Relaxed structures: Fm-3m NaI(100) on F-43m SiC(110)

2 cells of NaI(100) on 3 of SiC(110), with [011] along [001]; the film is strained by +2.3% and −3.6% in the plane and +0.6% along its normal. The learned potential PET-MAD placed the film on the substrate, for up to three pairs of terminations. DFT then relaxed up to 6 Å on each side of the interface, with the rest of the substrate held and the rest of the film rigid, and the same atoms of each slab alone.

The interface (36 C, 12 I, 12 Na and 36 Si atoms), relaxed in r2SCAN+rVV10:
96
Lattice="0 4.3503 0 -9.2285 0 0 0 0 50.4" pbc="T T F"
C -6.155 1.129 7.5
C -3.079 1.129 7.5
C -0.002 1.129 7.5
Si -7.694 1.952 7.737
Si -4.618 1.952 7.737
Si -1.542 1.952 7.737
Si -6.154 0.003 8.969
Si -3.077 0.003 8.969
Si -0.001 0.003 8.969
C -7.692 3.291 9.007
C -4.616 3.291 9.007
C -1.54 3.291 9.007
C -6.154 1.085 10.551
C -3.078 1.085 10.551
C -0.002 1.085 10.551
Si -7.692 2.173 10.577
Si -4.616 2.173 10.577
Si -1.539 2.173 10.577
Si -6.153 0.003 12.092
Si -3.077 0.003 12.092
Si -0.001 0.003 12.092
C -7.692 3.267 12.095
C -4.616 3.267 12.095
C -1.54 3.267 12.095
C -6.152 1.088 13.63
C -3.076 1.088 13.63
C 0 1.088 13.63
Si -7.69 2.175 13.63
Si -4.614 2.175 13.63
Si -1.538 2.175 13.63
Si -6.152 0 15.168
Si -3.076 0 15.168
Si 0 0 15.168
C -7.69 3.263 15.168
C -4.614 3.263 15.168
C -1.538 3.263 15.168
C -6.152 1.088 16.706
C -3.076 1.088 16.706
C 0 1.088 16.706
Si -7.69 2.175 16.706
Si -4.614 2.175 16.706
Si -1.538 2.175 16.706
Si -6.152 0 18.244
Si -3.076 0 18.244
Si 0 0 18.244
C -7.69 3.263 18.244
C -4.614 3.263 18.244
C -1.538 3.263 18.244
C -9.224 1.088 19.793
C -6.157 1.088 19.793
C -3.076 1.097 19.769
Si -7.69 2.183 19.8
Si -4.622 2.178 19.781
Si -1.53 2.178 19.781
C -4.621 3.258 21.309
C -1.531 3.258 21.309
Si -9.223 4.349 21.336
Si -6.158 4.349 21.336
Si -3.076 4.337 21.273
C -7.69 3.254 21.351
C -3.076 1.12 22.812
C -6.153 1.11 22.913
C 0 1.11 22.913
Si -4.617 2.175 22.88
Si -1.536 2.176 22.88
Si -7.691 2.193 22.955
Si -3.076 4.137 24.045
Si -6.127 4.195 24.29
Si -0.025 4.195 24.29
C -7.69 3.312 24.448
C -4.583 3.272 24.357
C -1.569 3.272 24.357
Na -3.075 2.728 26.59
Na -7.689 2.933 26.95
I -5.548 0.811 26.958
I -0.603 0.811 26.957
I -3.076 2.867 29.988
Na -5.389 0.691 30.166
Na -0.764 0.691 30.166
I -7.691 2.879 30.176
I -5.383 0.701 33.329
I -0.769 0.701 33.329
Na -7.691 2.876 33.329
Na -3.076 2.876 33.329
Na -5.383 0.701 36.538
Na -0.769 0.701 36.538
I -7.691 2.876 36.538
I -3.076 2.876 36.538
I -5.381 0.701 39.704
I -0.766 0.701 39.704
Na -7.68 2.88 39.773
Na -3.065 2.88 39.773
Na -5.376 0.702 42.809
Na -0.762 0.702 42.809
I -7.684 2.875 42.993
I -3.07 2.875 42.993

The strained slab of Fm-3m NaI(100) alone (12 I and 12 Na atoms), relaxed in r2SCAN+rVV10:
24
Lattice="0 4.3503 0 -9.2285 0 0 0 0 30.24" pbc="T T F"
I -5.382 0.704 7.06
I -0.768 0.704 7.06
Na -7.688 2.879 7.244
Na -3.074 2.879 7.244
Na -5.383 0.704 10.282
Na -0.769 0.704 10.282
I -7.691 2.88 10.35
I -3.076 2.88 10.35
I -5.386 0.706 13.515
I -0.771 0.706 13.515
Na -7.693 2.881 13.515
Na -3.079 2.881 13.515
Na -5.386 0.706 16.724
Na -0.771 0.706 16.724
I -7.693 2.881 16.724
I -3.079 2.881 16.724
I -5.383 0.706 19.89
I -0.769 0.706 19.89
Na -7.682 2.885 19.959
Na -3.067 2.885 19.959
Na -5.378 0.706 22.996
Na -0.764 0.706 22.996
I -7.687 2.88 23.18
I -3.072 2.88 23.18
